Relaxed structures: P4/nmm NaMgAs(101) on R3m CsGeI3(11-20)

4 cells of NaMgAs(101) on 3 of CsGeI3(11-20), with [10-1] along [1-102]; the film is strained by +3.6% and +0.9% in the plane and −1.0% along its normal. The learned potential PET-MAD placed the film on the substrate, for up to three pairs of terminations. DFT then relaxed up to 6 Å on each side of the interface, with the rest of the substrate held and the rest of the film rigid, and the same atoms of each slab alone.

The interface (40 As, 18 Cs, 18 Ge, 54 I, 40 Mg and 40 Na atoms), relaxed in r2SCAN+rVV10:
210
Lattice="0.2331 8.5009 0 -17.8659 0 0 0 0 57.6" pbc="T T F"
I -14.693 2.799 7.041
I -8.738 2.799 7.041
I -2.783 2.799 7.041
Ge -14.682 0.594 8.632
Ge -8.727 0.594 8.632
Ge -2.771 0.594 8.632
I -11.967 0.033 8.717
I -6.011 0.033 8.717
I -0.056 0.033 8.717
Cs -17.703 4.217 9.195
Cs -11.748 4.217 9.195
Cs -5.792 4.217 9.195
I -14.72 6.309 10.946
I -8.765 6.309 10.946
I -2.81 6.309 10.946
I -14.83 1.965 11.012
I -8.875 1.965 11.012
I -2.919 1.965 11.012
I -11.847 4.215 13.053
I -5.892 4.215 13.053
I 0.064 4.215 13.053
Ge -14.589 4.501 13.053
Ge -8.634 4.501 13.053
Ge -2.679 4.501 13.053
Cs -11.679 8.499 13.053
Cs -5.724 8.499 13.053
Cs 0.231 8.499 13.053
I -14.74 6.321 15.119
I -8.785 6.321 15.119
I -2.829 6.321 15.119
I -14.856 2.07 15.157
I -8.901 2.07 15.157
I -2.946 2.07 15.157
Ge -14.706 0.25 17.222
Ge -8.751 0.25 17.222
Ge -2.795 0.25 17.222
Cs -11.796 4.248 17.222
Cs -5.84 4.248 17.222
Cs 0.115 4.248 17.222
I -11.73 8.465 17.222
I -5.775 8.465 17.222
I 0.18 8.465 17.222
I -14.856 2.07 19.288
I -8.901 2.07 19.288
I -2.946 2.07 19.288
I -14.74 6.321 19.326
I -8.785 6.321 19.326
I -2.829 6.321 19.326
I -11.847 4.215 21.392
I -5.892 4.215 21.392
I 0.064 4.215 21.392
Ge -14.589 4.501 21.392
Ge -8.634 4.501 21.392
Ge -2.679 4.501 21.392
Cs -11.679 8.499 21.392
Cs -5.724 8.499 21.392
Cs 0.231 8.499 21.392
I -14.856 2.07 23.496
I -8.901 2.07 23.496
I -2.946 2.07 23.496
I -14.74 6.321 23.458
I -8.785 6.321 23.458
I -2.829 6.321 23.458
Ge -14.706 0.25 25.562
Ge -8.751 0.25 25.562
Ge -2.795 0.25 25.562
Cs -11.796 4.248 25.562
Cs -5.84 4.248 25.562
Cs 0.115 4.248 25.562
I -11.73 8.465 25.562
I -5.775 8.465 25.562
I 0.18 8.465 25.562
I -2.86 6.134 27.524
I -8.863 6.135 27.616
I -8.942 2.029 27.706
I -14.781 2.063 27.681
I -2.94 2.068 27.665
I -14.58 6.158 27.733
Cs -5.878 0.102 29.332
Cs -0.003 0.111 29.31
Cs -11.67 8.477 29.507
I 0.046 4.33 29.839
I -5.949 4.252 29.93
Ge -2.676 4.818 29.905
Ge -8.644 4.874 30.053
Ge -14.617 4.994 30.26
I -11.877 4.58 30.558
I -2.691 7.184 31.313
I -8.432 7.251 31.407
I -14.875 7.398 31.511
Na -16.387 2.923 33.837
Na -11.882 2.886 33.799
Na -7.37 2.919 33.846
Na -2.954 2.937 33.897
Mg -11.821 6.114 34.044
Mg -16.284 6.215 34.01
Mg -7.353 6.211 34.006
Mg -2.886 6.216 34.039
As -14.087 4.848 34.661
As -9.586 4.854 34.669
As -5.134 4.921 34.659
As -0.655 4.917 34.658
As -12.039 0.118 34.905
As -16.507 0.189 34.994
As -7.569 0.188 34.993
As -3.104 0.203 35.012
Mg -14.043 7.414 35.713
Mg -9.569 7.415 35.709
Mg -5.107 7.439 35.734
Mg -0.64 7.438 35.736
Na -14.172 2.325 36.339
Na -9.653 2.337 36.346
Na -5.212 2.361 36.37
Na -0.741 2.358 36.366
Na -11.876 5.14 37.212
Na -16.355 5.153 37.18
Na -7.41 5.161 37.184
Na -2.952 5.182 37.209
Mg -16.465 0.033 37.636
Mg -11.997 0.028 37.594
Mg -7.532 0.036 37.635
Mg -3.065 0.046 37.645
As -14.001 7.255 38.439
As -9.545 7.257 38.441
As -5.074 7.263 38.466
As -0.609 7.261 38.465
As -11.965 2.517 38.643
As -16.43 2.531 38.658
As -7.497 2.534 38.66
As -3.03 2.544 38.661
Mg -14.205 1.244 39.481
Mg -9.739 1.244 39.481
Mg -5.272 1.244 39.481
Mg -0.806 1.244 39.481
Na -14.109 4.662 39.97
Na -9.643 4.662 39.97
Na -5.176 4.662 39.97
Na -0.71 4.662 39.97
Na -16.263 7.486 40.83
Na -11.796 7.486 40.83
Na -7.33 7.486 40.83
Na -2.864 7.486 40.83
Mg -16.4 2.403 41.32
Mg -11.934 2.403 41.32
Mg -7.468 2.403 41.32
Mg -3.001 2.403 41.32
As -14.177 1.103 42.141
As -9.711 1.103 42.141
As -5.244 1.103 42.141
As -0.778 1.103 42.141
As -16.364 4.884 42.338
As -11.897 4.884 42.338
As -7.431 4.884 42.338
As -2.964 4.884 42.338
Mg -14.141 3.584 43.159
Mg -9.675 3.584 43.159
Mg -5.208 3.584 43.159
Mg -0.742 3.584 43.159
Na -14.045 7.002 43.649
Na -9.578 7.002 43.649
Na -5.112 7.002 43.649
Na -0.645 7.002 43.649
Na -16.432 1.325 44.509
Na -11.965 1.325 44.509
Na -7.499 1.325 44.509
Na -3.033 1.325 44.509
Mg -16.336 4.743 44.998
Mg -11.87 4.743 44.998
Mg -7.403 4.743 44.998
Mg -2.937 4.743 44.998
As -14.113 3.442 45.82
As -9.647 3.442 45.82
As -5.18 3.442 45.82
As -0.714 3.442 45.82
As -16.308 7.225 45.991
As -11.841 7.225 45.991
As -7.375 7.225 45.991
As -2.908 7.225 45.991
Mg -14.083 5.953 46.82
Mg -9.616 5.953 46.82
Mg -5.149 5.953 46.82
Mg -0.683 5.953 46.82
Na -14.207 0.804 47.232
Na -9.74 0.804 47.232
Na -5.274 0.804 47.232
Na -0.807 0.804 47.232
Na -16.395 3.636 48.099
Na -11.928 3.636 48.099
Na -7.462 3.636 48.099
Na -2.995 3.636 48.099
Mg -16.279 7.05 48.702
Mg -11.813 7.05 48.702
Mg -7.346 7.05 48.702
Mg -2.88 7.05 48.702
As -14.05 5.818 49.457
As -9.583 5.818 49.457
As -5.117 5.818 49.457
As -0.65 5.818 49.457
As -16.49 1.079 49.814
As -12.024 1.079 49.814
As -7.557 1.079 49.814
As -3.091 1.079 49.814
Mg -14.035 8.293 50.365
Mg -9.568 8.293 50.365
Mg -5.102 8.293 50.365
Mg -0.635 8.293 50.365
Na -14.178 3.088 50.564
Na -9.712 3.088 50.564
Na -5.245 3.088 50.564
Na -0.779 3.088 50.564

The strained slab of P4/nmm NaMgAs(101) alone (40 As, 40 Mg and 40 Na atoms), relaxed in r2SCAN+rVV10:
120
Lattice="0.2331 8.5009 0 -17.8659 0 0 0 0 30.24" pbc="T T F"
Na -16.355 2.904 6.793
Na -11.899 2.9 6.787
Na -7.423 2.904 6.791
Na -2.965 2.899 6.789
Mg -16.277 6.202 7.006
Mg -11.811 6.202 7.006
Mg -7.345 6.204 7.004
Mg -2.876 6.2 7.006
As -14.054 4.92 7.543
As -9.586 4.92 7.547
As -5.12 4.918 7.546
As -0.653 4.917 7.552
As -16.499 0.178 7.909
As -12.033 0.179 7.907
As -7.563 0.18 7.907
As -3.099 0.176 7.91
Mg -14.036 7.447 8.665
Mg -9.569 7.448 8.661
Mg -5.102 7.446 8.663
Mg -0.636 7.445 8.665
Na -14.137 2.388 9.267
Na -9.676 2.376 9.258
Na -5.208 2.381 9.265
Na -0.738 2.365 9.256
Na -16.371 5.21 10.155
Na -11.874 5.214 10.169
Na -7.425 5.213 10.155
Na -2.952 5.21 10.158
Mg -16.464 0.05 10.545
Mg -12 0.053 10.543
Mg -7.532 0.052 10.544
Mg -3.067 0.052 10.546
As -14.007 7.283 11.38
As -9.544 7.282 11.379
As -5.075 7.282 11.38
As -0.609 7.284 11.381
As -16.437 2.554 11.544
As -11.97 2.556 11.542
As -7.504 2.554 11.541
As -3.038 2.553 11.541
Mg -14.212 1.275 12.369
Mg -9.745 1.275 12.369
Mg -5.279 1.275 12.369
Mg -0.812 1.275 12.369
Na -14.116 4.693 12.859
Na -9.649 4.693 12.859
Na -5.183 4.693 12.859
Na -0.716 4.693 12.859
Na -16.27 7.517 13.719
Na -11.803 7.517 13.719
Na -7.337 7.517 13.719
Na -2.87 7.517 13.719
Mg -16.407 2.434 14.209
Mg -11.94 2.434 14.209
Mg -7.474 2.434 14.209
Mg -3.007 2.434 14.209
As -14.184 1.133 15.03
As -9.717 1.133 15.03
As -5.251 1.133 15.03
As -0.784 1.133 15.03
As -16.37 4.915 15.226
As -11.904 4.915 15.226
As -7.437 4.915 15.226
As -2.971 4.915 15.226
Mg -14.148 3.615 16.048
Mg -9.681 3.615 16.048
Mg -5.215 3.615 16.048
Mg -0.748 3.615 16.048
Na -14.051 7.032 16.538
Na -9.585 7.032 16.538
Na -5.118 7.032 16.538
Na -0.652 7.032 16.538
Na -16.438 1.355 17.397
Na -11.972 1.355 17.397
Na -7.505 1.355 17.397
Na -3.039 1.355 17.397
Mg -16.343 4.773 17.887
Mg -11.876 4.773 17.887
Mg -7.41 4.773 17.887
Mg -2.943 4.773 17.887
As -14.12 3.473 18.709
As -9.653 3.473 18.709
As -5.187 3.473 18.709
As -0.72 3.473 18.709
As -16.314 7.256 18.88
As -11.848 7.256 18.88
As -7.381 7.256 18.88
As -2.915 7.256 18.88
Mg -14.089 5.984 19.709
Mg -9.623 5.984 19.709
Mg -5.156 5.984 19.709
Mg -0.69 5.984 19.709
Na -14.213 0.834 20.12
Na -9.747 0.834 20.12
Na -5.28 0.834 20.12
Na -0.814 0.834 20.12
Na -16.401 3.666 20.988
Na -11.935 3.666 20.988
Na -7.468 3.666 20.988
Na -3.002 3.666 20.988
Mg -16.285 7.081 21.59
Mg -11.819 7.081 21.59
Mg -7.353 7.081 21.59
Mg -2.886 7.081 21.59
As -14.056 5.848 22.346
As -9.59 5.848 22.346
As -5.123 5.848 22.346
As -0.657 5.848 22.346
As -16.497 1.109 22.703
As -12.03 1.109 22.703
As -7.564 1.109 22.703
As -3.097 1.109 22.703
Mg -14.041 8.323 23.253
Mg -9.575 8.323 23.253
Mg -5.108 8.323 23.253
Mg -0.642 8.323 23.253
Na -14.185 3.119 23.453
Na -9.718 3.119 23.453
Na -5.252 3.119 23.453
Na -0.785 3.119 23.453
